Relaxed structures: Fm-3m KCl(100) on I4/mmm Cs2HgO2(001)

1 cell of KCl(100) on 1 of Cs2HgO2(001), with [01-1] along [010]; the film is strained by −1.2% and −1.2% in the plane and +0.5% along its normal. The learned potential PET-MAD placed the film on the substrate, for up to three pairs of terminations. DFT then relaxed up to 6 Å on each side of the interface, with the rest of the substrate held and the rest of the film rigid, and the same atoms of each slab alone.

The interface (6 Cl, 6 Cs, 3 Hg, 6 K and 6 O atoms), relaxed in r2SCAN+rVV10:
27
Lattice="4.3577 0 0 0 4.3577 0 0 0 51.2" pbc="T T F"
Cs 2.184 2.185 6.596
O 0.009 0.009 7.154
Hg 0.004 0.004 9.119
O 0 0 11.087
Cs 2.179 2.179 11.5
Cs 0 0 13.996
O 2.179 2.179 14.41
Hg 2.179 2.179 16.393
O 2.179 2.179 18.377
Cs 0 0 18.79
Cs 2.179 2.179 21.286
O 0.004 0.001 21.711
Hg 4.357 0 23.679
O 4.351 0 25.646
Cs 2.175 2.177 25.816
K 4.343 4.323 28.789
Cl 2.164 2.141 29.066
Cl 4.347 4.309 32.028
K 2.169 2.13 32.111
Cl 2.173 2.13 35.202
K 4.352 4.309 35.202
K 2.173 2.13 38.338
Cl 4.352 4.309 38.338
Cl 2.177 2.134 41.471
K 0.001 4.314 41.47
K 2.172 2.133 44.573
Cl 4.35 4.312 44.597

The strained slab of Fm-3m KCl(100) alone (6 Cl and 6 K atoms), relaxed in r2SCAN+rVV10:
12
Lattice="4.3577 0 0 0 4.3577 0 0 0 28.8" pbc="T T F"
Cl 2.173 2.135 6.575
K 4.353 4.315 6.602
K 2.177 2.13 9.699
Cl 4.354 4.309 9.703
Cl 2.176 2.13 12.83
K 4.355 4.309 12.83
K 2.176 2.13 15.966
Cl 4.355 4.309 15.966
Cl 2.18 2.134 19.099
K 0.004 4.313 19.098
K 2.176 2.132 22.201
Cl 4.354 4.311 22.225
